Relaxed structures: F-43m ZnSe(110) on P42/mnm SnO2(110)

3 cells of ZnSe(110) on 3 of SnO2(110), with [1-1-2] along [1-10]; the film is strained by −1.7% and −2.8% in the plane and +1.8% along its normal. The learned potential PET-MAD placed the film on the substrate, for up to three pairs of terminations. DFT then relaxed up to 6 Å on each side of the interface, with the rest of the substrate held and the rest of the film rigid, and the same atoms of each slab alone.

The interface (72 O, 30 Se, 36 Sn and 30 Zn atoms), relaxed in r2SCAN+rVV10:
168
Lattice="0 6.7203 0 -9.6145 0 0 0 0 53.76" pbc="T T F"
O -6.411 0 7.179
O -3.206 0 7.179
O -0.001 0 7.179
O -8.013 4.6 8.349
O -4.808 4.6 8.349
O -1.603 4.6 8.349
Sn -8.012 6.716 8.344
Sn -4.808 6.716 8.344
Sn -1.603 6.716 8.344
O -8.012 2.111 8.352
O -4.807 2.111 8.352
O -1.602 2.111 8.352
Sn -6.411 3.356 8.614
Sn -3.206 3.356 8.614
Sn -0.001 3.356 8.614
O -9.613 6.716 9.792
O -6.408 6.716 9.792
O -3.203 6.716 9.792
O -6.41 3.359 10.607
O -3.205 3.359 10.607
O -0.001 3.359 10.607
Sn -6.41 6.718 11.838
Sn -3.205 6.718 11.838
Sn 0 6.718 11.838
O -8.012 1.313 11.885
O -4.807 1.313 11.885
O -1.602 1.313 11.885
Sn -8.012 3.358 11.927
Sn -4.808 3.358 11.927
Sn -1.603 3.358 11.927
O -8.012 5.403 11.886
O -4.807 5.403 11.886
O -1.603 5.403 11.886
O -6.41 3.36 13.184
O -3.205 3.36 13.184
O 0 3.36 13.184
O -6.41 0 13.932
O -3.205 0 13.932
O 0 0 13.932
Sn -8.012 0 15.238
Sn -4.807 0 15.238
Sn -1.602 0 15.238
O -8.012 2.054 15.238
O -4.807 2.054 15.238
O -1.602 2.054 15.238
Sn -6.41 3.36 15.238
Sn -3.205 3.36 15.238
Sn 0 3.36 15.238
O -8.012 4.666 15.238
O -4.807 4.666 15.238
O -1.602 4.666 15.238
O -6.41 0 16.544
O -3.205 0 16.544
O 0 0 16.544
O -6.41 3.36 17.292
O -3.205 3.36 17.292
O 0 3.36 17.292
Sn -6.41 0 18.598
Sn -3.205 0 18.598
Sn 0 0 18.598
O -8.012 1.306 18.598
O -4.807 1.306 18.598
O -1.602 1.306 18.598
Sn -8.012 3.36 18.598
Sn -4.807 3.36 18.598
Sn -1.602 3.36 18.598
O -8.012 5.414 18.598
O -4.807 5.414 18.598
O -1.602 5.414 18.598
O -6.41 3.36 19.904
O -3.205 3.36 19.904
O 0 3.36 19.904
O -6.41 0 20.652
O -3.205 0 20.652
O 0 0 20.652
O -4.807 2.047 21.919
Sn -6.403 3.35 21.949
Sn -3.214 3.36 21.927
O -4.816 4.665 21.924
Sn -4.811 6.716 21.921
O -8.017 2.055 21.958
O -1.595 2.057 21.99
Sn -9.607 3.363 21.964
O -8.005 4.661 21.975
O -1.598 4.659 21.969
Sn -8.026 6.719 21.985
Sn -1.59 6.718 21.983
O -6.393 0.018 23.244
O -3.231 6.711 23.238
O -0.002 6.7 23.325
O -3.264 3.36 23.949
O -6.357 3.317 23.997
O -9.58 3.375 24.046
O -7.977 1.37 25.247
Sn -1.648 3.308 25.191
Sn -6.421 0.055 25.274
O -1.677 1.268 25.275
Sn -4.798 3.337 25.327
Sn -7.924 3.383 25.324
O -1.679 5.346 25.267
O -7.933 5.406 25.28
O -4.841 5.416 25.311
Sn -3.224 6.664 25.266
O -4.791 1.269 25.381
Sn -0.025 6.675 25.464
O -3.176 3.134 26.523
O -0.029 3.453 26.642
O -6.339 3.515 26.685
Zn -9.234 0.313 27.992
Se -6.79 0.372 28.045
Zn -5.902 4.829 28.105
Se -3.543 5.669 28.142
Se -0.376 2.737 28.299
Zn -2.796 3.4 28.378
Zn -5.959 1.586 30.014
Se -3.556 2.006 30.191
Se -6.707 3.895 30.19
Zn -9.088 4.071 30.202
Se -0.336 6.311 30.198
Zn -2.754 6.446 30.235
Zn -9.103 0.666 32.21
Se -6.698 0.657 32.169
Se -0.328 2.937 32.187
Zn -2.755 2.982 32.246
Zn -5.947 5.085 32.171
Se -3.534 5.256 32.201
Zn -5.942 1.784 34.227
Se -3.525 1.822 34.228
Zn -9.147 4.025 34.227
Se -6.73 4.062 34.228
Zn -2.737 6.265 34.227
Se -0.32 6.303 34.228
Zn -9.147 0.664 36.26
Se -6.73 0.702 36.26
Zn -2.737 2.905 36.26
Se -0.32 2.942 36.26
Zn -5.942 5.145 36.26
Se -3.525 5.183 36.26
Zn -5.942 1.784 38.292
Se -3.525 1.822 38.293
Zn -9.147 4.025 38.292
Se -6.73 4.062 38.293
Zn -2.737 6.265 38.292
Se -0.32 6.303 38.293
Zn -9.147 0.664 40.324
Se -6.73 0.702 40.325
Zn -2.737 2.905 40.324
Se -0.32 2.942 40.325
Zn -5.942 5.145 40.324
Se -3.525 5.183 40.325
Zn -5.929 1.795 42.323
Zn -9.134 4.035 42.323
Zn -2.724 6.275 42.323
Se -3.509 1.839 42.378
Se -6.714 4.079 42.378
Se -0.304 6.319 42.378
Se -6.732 0.701 44.348
Se -0.323 2.941 44.348
Se -3.527 5.181 44.348
Zn -9.159 0.651 44.477
Zn -2.749 2.891 44.477
Zn -5.954 5.131 44.477
Zn -5.697 2.122 45.943
Zn -8.902 4.362 45.943
Zn -2.492 6.602 45.943
Se -3.44 1.937 46.598
Se -6.644 4.177 46.598
Se -0.235 6.417 46.598

The strained slab of F-43m ZnSe(110) alone (30 Se and 30 Zn atoms), relaxed in r2SCAN+rVV10:
60
Lattice="0 6.7203 0 -9.6145 0 0 0 0 32" pbc="T T F"
Se -6.664 0.797 6.678
Se -0.255 3.037 6.676
Se -3.458 5.277 6.677
Zn -8.92 0.982 7.334
Zn -2.512 3.222 7.333
Zn -5.715 5.462 7.334
Zn -5.973 1.751 8.8
Zn -9.178 3.99 8.8
Zn -2.768 6.231 8.8
Se -3.546 1.8 8.929
Se -6.751 4.041 8.93
Se -0.341 6.28 8.929
Se -6.733 0.698 10.9
Se -0.324 2.937 10.9
Se -3.529 5.178 10.9
Zn -9.153 0.654 10.954
Zn -2.744 2.894 10.954
Zn -5.948 5.134 10.954
Zn -5.963 1.762 12.953
Se -3.546 1.8 12.954
Zn -9.167 4.002 12.953
Se -6.751 4.04 12.954
Zn -2.758 6.242 12.953
Se -0.341 6.28 12.954
Zn -9.167 0.642 14.986
Se -6.751 0.68 14.986
Zn -2.758 2.882 14.986
Se -0.341 2.92 14.986
Zn -5.963 5.122 14.986
Se -3.546 5.16 14.986
Zn -5.963 1.762 17.018
Se -3.546 1.8 17.018
Zn -9.167 4.002 17.018
Se -6.751 4.04 17.018
Zn -2.758 6.242 17.018
Se -0.341 6.28 17.018
Zn -9.167 0.642 19.05
Zn -2.758 2.882 19.05
Zn -5.963 5.122 19.05
Se -6.751 0.68 19.051
Se -0.341 2.92 19.051
Se -3.546 5.16 19.051
Zn -5.95 1.772 21.049
Zn -9.155 4.012 21.049
Zn -2.745 6.252 21.049
Se -3.53 1.816 21.104
Se -6.734 4.056 21.104
Se -0.325 6.296 21.104
Se -6.753 0.678 23.074
Se -0.344 2.918 23.074
Se -3.548 5.158 23.074
Zn -9.18 0.629 23.203
Zn -2.77 2.869 23.203
Zn -5.975 5.109 23.203
Zn -5.718 2.099 24.669
Zn -8.922 4.339 24.669
Zn -2.513 6.579 24.669
Se -3.46 1.914 25.324
Se -6.665 4.155 25.324
Se -0.256 6.395 25.324
